Relaxed surfaces of Ca2SnO2 (P4/nmm)

Miller indices refer to the conventional cell with roughly a = 3.4 Å, c = 14.9 Å. A slab's termination, or an adsorbate's site, needn't be the most stable one. Unless it was free, the lattice is the bulk crystal's, which may come from another functional.

A (001) slab (4 Ca, 4 O and 2 Sn atoms), relaxed in r2SCAN+rVV10 with the first 4 atoms held:
10
Lattice="3.3203 0 0 0 3.3203 0 0 0 27.6139" pbc="T T F"
Ca 0.83 0.83 12.843
O 2.49 2.49 12.921
O 0.83 0.83 15.25
Ca 2.49 2.49 15.272
Sn 0.83 0.83 7.425
Sn 2.49 2.49 9.764
Ca 0.83 0.83 17.679
O 2.49 2.49 17.694
O 0.83 0.83 20.04
Ca 2.49 2.49 20.069
